Relaxed structures from a DFT study of one added water molecule (whole or as two hydroxyls) in amorphous InGaZnO4

They can include metastable forms and reference structures, such as a clean host or a free molecule. Learned potentials proposed many of the starting structures, and made any amorphous part.

A periodic cell (24 Ga, 24 In, 96 O and 24 Zn atoms), relaxed in r2SCAN:
168
Lattice="12.855 0 0 0 12.855 0 0 0 12.855" pbc="T T T"
O 6.058 6.922 0.082
O 11.354 8.679 0.413
O 8.495 7.614 0.546
O 1.106 8.215 0.548
Zn 4.705 10.832 0.642
Ga 5.864 0.892 0.761
In 3.164 8.214 0.787
In 7.82 11.413 0.93
O 0.687 3.453 0.985
In 5.014 5.351 1.091
O 0.216 11.005 1.116
O 3.835 1.48 1.194
Zn 11.2 10.527 1.186
Ga 6.687 8.331 1.269
Zn 0.505 0.196 1.363
Ga 10.054 0.955 1.405
Zn 7.979 3.408 1.415
In 11.627 4.049 1.578
Zn 2.36 2.739 1.661
Zn 12.62 7.474 1.701
O 2.671 11.391 1.695
O 11.418 6.045 1.805
Zn 9.63 6.753 1.841
O 4.901 9.115 1.804
O 9.853 2.787 1.858
O 5.77 12.089 1.93
O 3.634 6.595 1.989
O 11.613 0.356 2.095
O 6.74 1.895 2.101
O 6.552 4.525 2.128
O 8.845 12.744 2.288
O 7.592 9.846 2.416
O 3.672 4.012 2.565
In 3.466 0.145 2.79
O 1.516 1.199 2.771
O 6.52 7.206 2.88
In 1.271 10.357 2.899
O 10.469 10.515 3.024
O 8.983 5.292 3.143
O 0.252 8.485 3.337
In 5.458 3.068 3.376
Ga 3.075 5.516 3.414
O 10.006 7.914 3.442
Zn 7.671 0.787 3.528
Zn 4.747 7.936 3.515
Ga 9 9.449 3.528
O 1.301 5.964 3.599
In 5.942 10.789 3.567
O 11.932 3.657 3.687
Ga 7.213 5.673 3.669
O 2.746 9.077 3.739
Zn 11.022 12.277 3.85
Zn 10.142 2.71 3.992
O 4.35 1.53 4.118
Zn 11.573 9.248 4.138
O 12.824 11.265 4.317
In 0.371 1.812 4.447
Ga 1.664 7.701 4.403
O 4.101 11.679 4.375
O 8.336 2.341 4.521
Ga 0.152 4.902 4.611
O 6.128 4.514 4.73
In 10.076 6.216 4.71
O 3.641 6.711 4.703
O 11.217 1.221 4.775
O 6.794 12.401 4.832
O 5.51 9.232 4.852
O 8.342 9.64 5.196
O 1.276 3.595 5.299
Zn 3.546 10.034 5.295
O 12.023 6.193 5.42
O 7.988 6.566 5.372
In 4.923 0.314 5.694
O 9.887 11.921 5.778
O 1.086 0.6 5.968
O 11.225 9.014 5.973
Zn 8.024 11.421 5.969
Ga 0.575 11.7 6.032
In 6.984 8.351 6.121
O 1.58 7.812 6.237
In 7.63 2.608 6.419
O 2.036 10.724 6.415
O 9.92 4.877 6.483
Zn 10.661 0.78 6.648
Zn 5.503 4.833 6.555
O 5.629 2.053 6.699
Ga 10.667 10.558 6.742
In 3.567 6.995 6.924
Zn 12.562 7.964 6.882
Ga 2.057 3.929 7.01
O 3.622 4.907 6.963
Ga 8.365 5.676 7.031
O 3.973 9.109 7.046
O 5.737 6.884 7.149
O 8.82 1.201 7.391
Zn 11.59 5.207 7.446
O 12.09 11.6 7.358
O 7.204 4.342 7.475
O 7.126 10.31 7.488
O 0.726 5.034 7.634
O 4.434 12.485 7.618
Ga 2.154 9.401 7.717
Zn 0.857 1.221 7.812
O 11.857 1.882 7.796
O 2.456 2.371 7.898
O 8.35 7.218 8.062
In 5.112 10.537 8.177
O 11.662 6.985 8.328
O 9.839 10.087 8.32
In 4.489 1.96 8.446
O 0.452 9.214 8.357
Zn 6.572 6.968 8.941
O 2.509 7.56 8.85
In 10.02 8.044 9.123
Ga 8.2 10.655 9.124
Zn 2.95 12.321 9.13
Ga 8.563 1.219 9.19
O 3.194 10.395 9.18
Ga 11.43 2.722 9.34
In 0.828 6.322 9.294
O 1.072 12.639 9.252
In 12.394 10.656 9.449
O 11.538 4.559 9.498
O 4.678 3.671 9.61
O 6.861 1.733 9.68
O 6.345 11.097 9.863
O 8.843 12.334 9.931
O 9.731 2.382 9.97
O 4.03 0.729 10.126
O 5.376 8.161 10.082
O 8.345 9.196 10.339
O 1.754 4.826 10.52
O 6.674 5.758 10.494
In 2.981 8.852 10.546
O 12.649 2.102 10.641
O 11.243 9.128 10.583
Ga 0.347 0.377 10.845
Ga 3.367 4.034 10.832
O 11.689 12.143 10.763
In 6.072 0.103 10.851
In 6.38 3.579 10.925
Ga 11.164 5.626 10.996
O 9.681 6.706 10.982
Zn 6.465 9.44 11.027
O 12.668 6.741 11.146
O 0.935 9.901 11.186
Ga 5.146 6.673 11.318
Ga 9.984 12.373 11.444
O 2.571 2.66 11.806
Zn 9.697 2.934 11.842
In 0.608 3.626 11.786
O 3.432 7.258 11.775
Ga 12.679 8.504 11.888
O 4.634 4.843 11.968
Zn 8.018 6.086 11.998
In 9.624 8.835 12.034
Ga 3.661 1.202 12.075
O 5.482 2.067 12.108
O 11.277 4.19 12.232
O 8.079 4.005 12.311
O 1.419 12.838 12.32
O 10.089 1.075 12.431
O 3.262 9.991 12.379
O 4.659 12.48 12.404
O 7.329 0.147 12.561
Ga 1.665 10.953 12.705
O 9.686 10.984 12.704
O 6.673 9.845 12.839

A periodic cell (24 Ga, 24 In, 96 O and 24 Zn atoms), relaxed in r2SCAN:
168
Lattice="12.855 0 0 0 12.855 0 0 0 12.855" pbc="T T T"
O 5.809 7.128 0.211
O 11.202 8.669 0.305
O 8.561 7.41 0.476
Ga 5.765 0.918 0.682
In 3.574 8.152 0.775
Zn 4.536 10.981 0.774
O 0.729 3.513 1
In 7.839 11.478 0.957
O 3.749 1.357 1.146
O 0.221 11.038 1.075
In 5.126 5.313 1.188
O 1.56 8.411 1.175
Zn 11.233 10.47 1.179
Zn 7.94 3.337 1.26
Ga 6.872 8.311 1.328
Ga 10.116 1.058 1.451
Zn 10.225 7.224 1.48
Zn 2.372 2.708 1.636
In 11.644 4.08 1.57
O 11.722 6.105 1.731
O 2.72 11.418 1.676
O 9.82 2.874 1.778
O 5.125 9.302 1.819
O 5.897 12.116 1.914
O 6.687 1.929 1.966
Zn 0.409 7.133 1.987
O 6.76 4.579 2.149
O 3.894 6.632 2.212
Zn 0.398 12.593 2.227
O 11.555 0.554 2.446
O 8.891 12.831 2.362
O 7.715 9.889 2.474
O 3.793 3.97 2.558
In 1.551 9.956 2.678
In 3.373 0.221 2.884
O 1.471 1.235 2.877
O 6.689 7.256 2.933
O 10.521 10.543 3.041
O 9.964 7.837 3.306
Zn 7.428 0.73 3.423
In 5.671 3.087 3.494
Ga 3.23 5.441 3.506
O 1.433 5.957 3.52
In 5.871 10.701 3.485
O 12.005 3.774 3.62
O 9.113 4.931 3.587
O 0.37 8.362 3.589
Ga 9.097 9.411 3.59
Ga 7.363 5.692 3.709
Zn 4.866 7.847 3.674
Zn 10.379 12.51 3.827
O 2.987 8.982 3.871
Zn 9.674 3.088 4.012
O 0.319 11.225 3.993
O 4.49 1.519 4.104
Zn 11.865 9.563 4.096
In 0.014 1.934 4.335
O 4.072 11.667 4.342
O 7.746 2.389 4.476
Ga 0.242 4.945 4.561
Ga 1.85 7.653 4.569
O 5.954 4.798 4.653
In 10.201 6.316 4.724
O 10.746 1.618 4.787
O 6.723 12.322 4.784
O 3.601 6.631 4.881
O 5.648 9.216 4.918
O 1.288 3.611 5.278
O 8.6 9.622 5.345
O 12.138 6.207 5.441
O 8.066 6.624 5.383
Zn 3.547 10.097 5.384
O 9.747 12.014 5.644
In 4.913 0.272 5.705
O 0.777 0.653 5.77
O 11.268 8.99 5.819
Ga 0.559 11.697 5.802
Zn 7.897 11.404 5.95
In 7.085 8.356 6.204
O 1.615 7.864 6.379
O 1.999 10.814 6.446
In 7.499 2.513 6.518
Zn 5.504 4.948 6.528
O 10 4.936 6.522
Ga 10.456 10.486 6.464
Zn 10.57 0.865 6.59
O 5.509 2.015 6.772
Zn 12.555 8.004 6.888
Ga 2.073 3.931 6.962
Ga 8.412 5.66 6.999
O 11.956 11.555 7.009
O 3.65 4.89 7.092
In 3.569 6.997 7.107
O 3.94 9.13 7.085
O 5.743 6.923 7.227
O 8.75 1.142 7.41
O 7.202 4.357 7.405
Zn 11.671 5.219 7.424
O 7.127 10.325 7.498
Zn 0.79 1.211 7.635
O 4.41 12.36 7.573
O 0.77 5.026 7.659
Ga 2.094 9.459 7.741
O 11.801 1.864 7.767
O 2.394 2.322 7.799
O 8.337 7.225 8.025
O 9.894 10.17 8.22
O 11.676 7 8.331
In 5.089 10.477 8.262
O 0.389 9.291 8.398
In 4.365 2.021 8.49
O 2.461 7.549 8.929
Zn 6.604 7.002 9.005
Zn 2.885 12.284 8.979
O 0.989 12.601 9.003
In 9.994 8.009 9.101
Ga 8.213 10.684 9.088
In 12.058 10.786 9.067
Ga 8.59 1.203 9.223
O 3.132 10.362 9.228
Ga 11.482 2.692 9.333
In 0.86 6.238 9.35
O 11.655 4.523 9.516
O 6.895 1.762 9.655
O 4.641 3.695 9.678
O 6.36 11.121 9.887
O 8.909 12.318 9.938
O 9.788 2.346 9.98
O 3.961 0.667 10.065
O 5.378 8.181 10.132
O 8.296 9.153 10.174
O 11.055 9.259 10.5
O 12.695 2.014 10.611
O 1.772 4.795 10.628
O 6.685 5.795 10.577
In 2.845 8.825 10.616
Ga 0.431 0.28 10.681
O 11.721 12.113 10.666
In 6.043 0.167 10.824
In 6.376 3.562 10.927
O 9.718 6.648 10.863
Ga 3.392 4.002 10.987
Ga 11.195 5.589 10.973
O 12.639 6.784 11.147
Zn 6.433 9.486 11.052
Ga 5.142 6.681 11.365
O 0.932 9.679 11.376
Ga 10.064 12.397 11.454
Ga 12.358 8.561 11.65
O 2.564 2.584 11.845
Zn 9.756 2.901 11.844
In 0.612 3.52 11.805
O 3.379 7.181 11.768
Zn 8.175 5.997 11.926
O 1.728 12.661 11.925
Ga 3.399 0.931 12.02
O 5.452 2.038 12.027
In 9.337 9.005 12.021
O 4.693 4.834 12.07
O 8.113 3.962 12.217
O 11.293 4.177 12.232
O 3.345 9.959 12.384
O 4.69 12.444 12.373
O 7.34 0.159 12.531
O 10.213 1.07 12.48
Ga 1.684 10.9 12.683
O 9.754 11.072 12.749
O 7.248 9.665 12.756

A periodic cell (24 Ga, 2 H, 24 In, 97 O and 24 Zn atoms), relaxed in r2SCAN:
171
Lattice="12.855 0 0 0 12.855 0 0 0 12.855" pbc="T T T"
O 6.721 9.971 0.039
O 5.768 7.18 0.309
O 11.305 8.645 0.313
O 8.469 7.812 0.489
Zn 4.817 10.882 0.641
Ga 5.609 0.993 0.751
In 3.636 8.154 0.815
O 0.655 3.511 1.049
O 9.501 5.387 1.028
In 7.873 11.448 1.044
O 0.244 11.038 1.086
O 3.713 1.387 1.165
Zn 7.963 3.363 1.243
O 1.648 8.503 1.214
Zn 11.282 10.426 1.219
In 5.117 5.324 1.25
Ga 6.836 8.398 1.397
Ga 10.134 1.039 1.492
In 11.514 4.23 1.537
Zn 10.302 7.218 1.478
Zn 2.314 2.754 1.711
O 2.748 11.422 1.676
O 6.693 1.934 1.94
O 9.804 2.805 1.855
H 9.126 5.299 1.934
O 11.905 6.186 1.94
O 5.925 12.17 1.922
Zn 0.56 7.195 2.013
O 5.081 9.283 2.012
O 6.758 4.575 2.191
Zn 0.429 12.586 2.228
O 3.876 6.625 2.269
O 11.553 0.459 2.436
O 8.88 12.809 2.378
O 7.695 9.907 2.545
O 3.789 3.963 2.621
In 1.628 9.995 2.76
In 3.362 0.211 2.891
O 1.467 1.241 2.898
O 6.689 7.268 2.996
O 10.519 10.5 3.056
O 9.921 7.793 3.315
Zn 7.401 0.72 3.417
In 5.695 3.086 3.513
In 5.828 10.735 3.522
O 11.947 3.774 3.602
Ga 3.279 5.442 3.597
O 1.495 5.978 3.617
O 0.435 8.401 3.639
Ga 9.091 9.37 3.621
O 9.061 4.92 3.663
Zn 4.877 7.891 3.732
Ga 7.322 5.712 3.792
Zn 10.395 12.467 3.849
Zn 9.685 3.055 3.999
O 3.015 8.994 3.972
O 0.327 11.231 4.023
O 4.518 1.502 4.091
Zn 11.887 9.552 4.112
In 0.002 1.951 4.345
O 4.04 11.683 4.375
O 7.728 2.37 4.487
Ga 0.2 4.963 4.498
Ga 1.879 7.656 4.636
O 5.933 4.784 4.705
O 10.752 1.576 4.784
In 10.198 6.316 4.759
O 6.713 12.328 4.811
O 3.667 6.652 4.952
O 5.672 9.269 4.999
O 1.234 3.623 5.271
O 8.051 6.627 5.448
O 8.63 9.6 5.39
O 12.135 6.199 5.465
Zn 3.575 10.117 5.463
In 4.907 0.289 5.725
O 9.743 11.993 5.661
O 0.779 0.652 5.773
O 11.286 8.976 5.835
Ga 0.571 11.695 5.826
Zn 7.888 11.381 5.951
In 7.083 8.357 6.261
O 1.635 7.85 6.443
In 7.494 2.507 6.532
O 9.997 4.943 6.55
Ga 10.443 10.456 6.477
O 2.005 10.822 6.512
Zn 10.573 0.844 6.595
Zn 5.513 4.937 6.586
O 5.491 2.035 6.797
Ga 2.041 3.946 6.939
Zn 12.568 7.991 6.906
O 11.95 11.546 7.017
O 3.646 4.86 7.115
Ga 8.417 5.656 7.054
O 3.961 9.116 7.135
In 3.604 6.982 7.157
O 5.771 6.902 7.315
O 8.752 1.133 7.412
Zn 11.68 5.222 7.436
O 7.213 4.34 7.451
O 7.149 10.314 7.535
Zn 0.78 1.204 7.632
O 4.425 12.337 7.575
O 0.775 5.034 7.69
O 11.802 1.853 7.771
O 2.363 2.335 7.782
Ga 2.114 9.434 7.785
O 8.36 7.216 8.095
O 9.905 10.148 8.248
In 5.112 10.467 8.292
O 11.687 6.999 8.355
O 0.406 9.274 8.434
In 4.312 2.114 8.489
Zn 2.887 12.28 8.911
O 2.503 7.551 8.967
O 0.988 12.588 9.007
Zn 6.648 6.992 9.1
In 10.027 8.017 9.111
Ga 8.228 10.704 9.112
In 12.102 10.803 9.057
Ga 8.614 1.196 9.224
Ga 11.516 2.689 9.339
O 3.158 10.372 9.258
In 0.906 6.241 9.371
O 11.614 4.526 9.489
O 6.928 1.768 9.666
O 4.651 3.738 9.718
O 6.373 11.186 9.891
O 8.958 12.314 9.943
O 3.904 0.711 10.045
O 9.836 2.299 9.989
O 5.411 8.207 10.178
O 8.302 9.221 10.259
O 11.134 9.257 10.503
O 12.723 2.002 10.629
In 2.938 8.825 10.649
Ga 0.471 0.272 10.696
O 1.781 4.788 10.66
O 6.763 5.841 10.713
O 11.772 12.088 10.71
In 5.939 0.232 10.753
In 6.396 3.605 10.937
Ga 3.409 4.036 11.048
Ga 11.216 5.601 10.957
O 9.756 6.704 10.972
O 12.677 6.774 11.149
Zn 6.447 9.542 11.09
Ga 5.203 6.703 11.437
O 1.028 9.667 11.419
Ga 10.115 12.337 11.45
Ga 12.458 8.555 11.657
Zn 9.8 2.93 11.818
O 3.416 7.167 11.801
O 2.581 2.598 11.878
In 0.624 3.514 11.856
Ga 3.344 0.917 12.027
O 5.5 2.037 12.028
In 9.499 8.98 11.973
O 1.751 12.644 11.95
O 4.726 4.833 12.127
O 8.099 3.824 12.171
O 11.352 4.153 12.174
Zn 8.333 5.963 12.216
H 8.105 0.771 12.436
O 3.448 9.961 12.407
O 4.719 12.502 12.388
O 7.38 0.127 12.481
O 9.999 1.02 12.499
Ga 1.771 10.872 12.765
O 9.73 11.028 12.758

A periodic cell (24 Ga, 2 H, 24 In, 97 O and 24 Zn atoms), relaxed in HSE06:
171
Lattice="12.855 0 0 0 12.855 0 0 0 12.855" pbc="T T T"
O 6.717 9.969 0.043
O 5.769 7.179 0.313
O 11.297 8.656 0.297
O 8.471 7.813 0.475
Zn 4.817 10.886 0.638
Ga 5.6 0.993 0.75
In 3.644 8.161 0.812
O 0.65 3.482 1.028
O 9.506 5.378 1.044
In 7.863 11.439 1.043
O 0.254 11.027 1.097
O 3.708 1.377 1.173
Zn 7.961 3.366 1.246
O 1.675 8.51 1.233
Zn 11.282 10.441 1.212
In 5.119 5.339 1.254
Ga 6.84 8.396 1.394
Ga 10.115 1.023 1.476
In 11.532 4.225 1.524
Zn 10.315 7.208 1.476
Zn 2.309 2.747 1.718
O 2.735 11.438 1.7
O 9.815 2.792 1.846
O 11.939 6.18 1.842
O 6.675 1.935 1.942
H 9.139 5.287 1.95
O 5.923 12.161 1.92
Zn 0.585 7.191 2.025
O 5.081 9.28 2.012
O 6.741 4.57 2.188
O 3.871 6.626 2.257
Zn 0.426 12.575 2.261
O 11.519 0.378 2.379
O 8.858 12.806 2.37
O 7.697 9.898 2.541
O 3.783 3.973 2.631
In 1.64 9.992 2.765
In 3.36 0.218 2.903
O 1.463 1.242 2.923
O 6.684 7.256 2.988
O 10.516 10.47 3.054
O 9.923 7.766 3.322
Zn 7.38 0.716 3.413
In 5.679 3.086 3.5
In 5.823 10.732 3.515
O 11.984 3.776 3.579
Ga 3.281 5.458 3.592
O 1.498 5.983 3.634
O 0.45 8.402 3.639
Ga 9.092 9.346 3.615
O 9.049 4.91 3.669
Zn 4.875 7.901 3.726
Ga 7.313 5.704 3.786
Zn 10.388 12.444 3.83
Zn 9.67 3.032 3.977
O 3.014 9.003 3.985
O 0.338 11.226 4.032
O 4.529 1.498 4.099
Zn 11.897 9.546 4.112
In 0.029 1.975 4.375
O 4.05 11.691 4.37
O 7.722 2.36 4.495
Ga 0.198 4.97 4.501
Ga 1.886 7.665 4.645
O 5.93 4.769 4.692
O 10.786 1.575 4.755
In 10.174 6.295 4.77
O 6.707 12.314 4.81
O 3.671 6.657 4.949
O 5.682 9.274 4.99
O 1.22 3.64 5.299
O 12.111 6.191 5.45
O 8.625 9.583 5.379
O 8.037 6.625 5.451
Zn 3.571 10.134 5.469
In 4.918 0.279 5.725
O 9.745 11.993 5.66
O 0.78 0.652 5.78
O 11.303 9.007 5.842
Ga 0.572 11.698 5.833
Zn 7.891 11.358 5.932
In 7.078 8.357 6.248
O 1.64 7.855 6.449
In 7.464 2.515 6.526
Ga 10.457 10.474 6.484
O 1.997 10.818 6.513
Zn 10.559 0.887 6.576
Zn 5.507 4.979 6.566
O 9.987 4.965 6.56
O 5.49 1.992 6.835
Zn 12.571 8.018 6.929
Ga 2.039 3.974 6.956
O 11.958 11.549 7.03
O 3.64 4.893 7.118
Ga 8.405 5.662 7.058
O 3.963 9.124 7.141
In 3.602 7.004 7.161
O 5.768 6.923 7.308
O 8.751 1.186 7.409
O 7.199 4.346 7.426
Zn 11.673 5.253 7.453
O 7.151 10.304 7.537
O 4.414 12.293 7.541
Zn 0.782 1.213 7.639
O 0.78 5.062 7.71
O 11.804 1.868 7.766
O 2.362 2.364 7.788
Ga 2.122 9.446 7.793
O 8.357 7.209 8.108
O 9.908 10.149 8.245
In 5.121 10.468 8.289
O 11.673 7.025 8.358
O 0.421 9.296 8.449
In 4.295 2.136 8.5
Zn 2.902 12.27 8.91
O 2.507 7.555 8.98
O 1.006 12.603 9.008
Zn 6.647 6.991 9.104
In 10.017 8.014 9.118
Ga 8.231 10.704 9.106
In 12.086 10.796 9.053
Ga 8.616 1.207 9.22
Ga 11.516 2.69 9.337
O 3.176 10.361 9.265
In 0.938 6.235 9.392
O 11.608 4.522 9.482
O 6.943 1.77 9.697
O 4.647 3.731 9.741
O 6.373 11.196 9.882
O 8.959 12.318 9.924
O 3.925 0.71 10.029
O 9.845 2.293 9.987
O 5.435 8.197 10.191
O 8.317 9.237 10.266
O 11.127 9.254 10.496
O 12.723 1.995 10.624
Ga 0.47 0.264 10.69
O 1.783 4.783 10.689
O 6.747 5.82 10.716
In 2.924 8.836 10.66
O 11.765 12.086 10.691
In 5.942 0.238 10.756
Ga 11.226 5.597 10.948
In 6.393 3.601 10.953
O 9.766 6.694 10.966
Ga 3.412 4.029 11.073
O 12.679 6.777 11.126
Zn 6.46 9.555 11.083
Ga 5.21 6.709 11.442
O 1.03 9.649 11.437
Ga 10.107 12.334 11.436
Ga 12.447 8.552 11.645
Zn 9.797 2.929 11.812
In 0.625 3.493 11.849
O 3.431 7.191 11.801
O 2.58 2.58 11.868
O 1.749 12.634 11.941
Ga 3.339 0.905 12.025
O 5.5 2.038 12.033
In 9.501 8.985 11.976
O 4.713 4.84 12.147
O 8.096 3.824 12.173
O 11.36 4.148 12.162
Zn 8.345 5.958 12.212
H 8.109 0.742 12.436
O 3.439 9.97 12.416
O 4.718 12.51 12.382
O 7.372 0.116 12.484
O 9.969 1.008 12.487
O 9.719 11.03 12.745
Ga 1.764 10.868 12.777

A periodic cell (24 Ga, 24 In, 96 O and 24 Zn atoms), relaxed in HSE06:
168
Lattice="12.855 0 0 0 12.855 0 0 0 12.855" pbc="T T T"
O 5.824 7.125 0.212
O 11.194 8.677 0.29
O 8.572 7.417 0.458
Ga 5.755 0.911 0.681
In 3.573 8.161 0.773
Zn 4.506 10.997 0.788
O 0.724 3.492 0.982
In 7.831 11.475 0.956
O 0.229 11.028 1.083
O 3.744 1.345 1.158
In 5.137 5.333 1.194
O 1.576 8.406 1.194
Zn 11.233 10.478 1.173
Zn 7.935 3.329 1.26
Ga 6.875 8.312 1.325
Ga 10.107 1.047 1.44
Zn 10.235 7.229 1.478
Zn 2.368 2.704 1.649
In 11.658 4.077 1.557
O 11.732 6.096 1.694
O 2.708 11.433 1.709
O 9.832 2.866 1.766
O 5.119 9.297 1.815
O 5.897 12.102 1.911
O 6.67 1.926 1.967
Zn 0.419 7.123 2.002
O 6.75 4.571 2.145
O 3.892 6.635 2.197
Zn 0.4 12.581 2.26
O 11.532 0.495 2.411
O 8.875 12.83 2.354
O 7.713 9.883 2.474
O 3.79 3.981 2.566
In 1.559 9.949 2.678
In 3.369 0.231 2.904
O 1.468 1.238 2.901
O 6.685 7.242 2.92
O 10.518 10.515 3.04
O 9.946 7.812 3.311
Zn 7.412 0.725 3.421
In 5.654 3.086 3.478
Ga 3.233 5.458 3.498
O 1.439 5.961 3.533
In 5.868 10.7 3.48
O 12.04 3.766 3.593
O 9.1 4.92 3.602
O 0.381 8.363 3.59
Ga 9.094 9.392 3.587
Ga 7.356 5.683 3.705
Zn 4.864 7.86 3.663
Zn 10.375 12.491 3.814
O 2.984 8.991 3.88
Zn 9.659 3.068 3.997
O 0.33 11.218 4.001
O 4.503 1.516 4.118
Zn 11.876 9.563 4.1
O 4.083 11.676 4.339
In 0.036 1.953 4.362
O 7.738 2.377 4.487
O 5.951 4.782 4.637
Ga 0.237 4.95 4.552
Ga 1.856 7.66 4.575
In 10.184 6.298 4.729
O 10.772 1.621 4.766
O 6.72 12.31 4.785
O 3.607 6.639 4.874
O 5.659 9.22 4.907
O 1.269 3.627 5.301
O 8.594 9.607 5.337
O 12.117 6.194 5.425
O 8.052 6.624 5.384
Zn 3.542 10.113 5.388
O 9.75 12.014 5.646
In 4.924 0.26 5.709
O 0.776 0.651 5.773
O 11.281 9.015 5.824
Ga 0.56 11.699 5.809
Zn 7.9 11.383 5.936
In 7.08 8.354 6.19
O 1.621 7.866 6.382
O 1.993 10.809 6.447
In 7.466 2.518 6.515
Zn 5.499 4.991 6.504
O 9.994 4.96 6.53
Ga 10.469 10.501 6.471
Zn 10.551 0.908 6.575
O 5.506 1.97 6.817
Zn 12.56 8.03 6.908
Ga 2.069 3.961 6.97
Ga 8.404 5.665 6.999
O 11.967 11.55 7.02
O 3.646 4.92 7.088
In 3.563 7.016 7.111
O 3.942 9.134 7.09
O 5.74 6.943 7.22
O 8.744 1.188 7.413
O 7.19 4.362 7.377
Zn 11.668 5.25 7.436
O 7.132 10.314 7.504
O 4.405 12.303 7.538
Zn 0.793 1.219 7.635
O 0.778 5.055 7.676
Ga 2.105 9.473 7.749
O 11.803 1.872 7.762
O 2.391 2.354 7.799
O 8.335 7.216 8.035
O 9.899 10.171 8.219
O 11.67 7.024 8.337
In 5.102 10.467 8.261
O 0.406 9.311 8.412
In 4.338 2.059 8.502
O 2.464 7.553 8.944
Zn 6.604 6.992 9.006
Zn 2.909 12.276 8.964
O 1.021 12.621 8.997
In 9.986 7.996 9.111
Ga 8.221 10.684 9.084
In 12.034 10.77 9.061
Ga 8.592 1.212 9.224
O 3.152 10.349 9.237
Ga 11.487 2.689 9.329
In 0.886 6.234 9.367
O 11.652 4.516 9.501
O 6.914 1.766 9.695
O 4.637 3.699 9.705
O 6.366 11.131 9.88
O 8.919 12.322 9.924
O 3.981 0.673 10.045
O 9.8 2.34 9.977
O 5.413 8.168 10.14
O 8.315 9.166 10.182
O 11.047 9.252 10.493
O 12.697 2.004 10.606
O 6.677 5.773 10.582
In 2.823 8.836 10.627
O 11.728 12.106 10.645
Ga 0.439 0.272 10.664
O 1.771 4.793 10.656
In 6.036 0.171 10.826
O 9.727 6.624 10.845
In 6.37 3.554 10.945
Ga 3.394 4.008 11.017
Ga 11.207 5.577 10.956
Zn 6.45 9.497 11.044
O 12.638 6.783 11.128
Ga 5.155 6.688 11.372
O 0.926 9.66 11.39
Ga 10.073 12.393 11.44
Ga 12.344 8.553 11.637
O 2.566 2.573 11.837
Zn 9.762 2.9 11.837
In 0.616 3.496 11.799
O 3.401 7.212 11.767
Zn 8.184 5.99 11.91
O 1.724 12.654 11.917
Ga 3.398 0.928 12.019
O 5.441 2.037 12.034
In 9.334 9.017 12.028
O 4.685 4.846 12.092
O 8.11 3.949 12.218
O 11.306 4.17 12.217
O 3.32 9.968 12.398
O 4.68 12.449 12.366
O 7.313 0.144 12.536
O 10.191 1.059 12.471
Ga 1.666 10.9 12.683
O 9.749 11.077 12.739
O 7.255 9.668 12.76
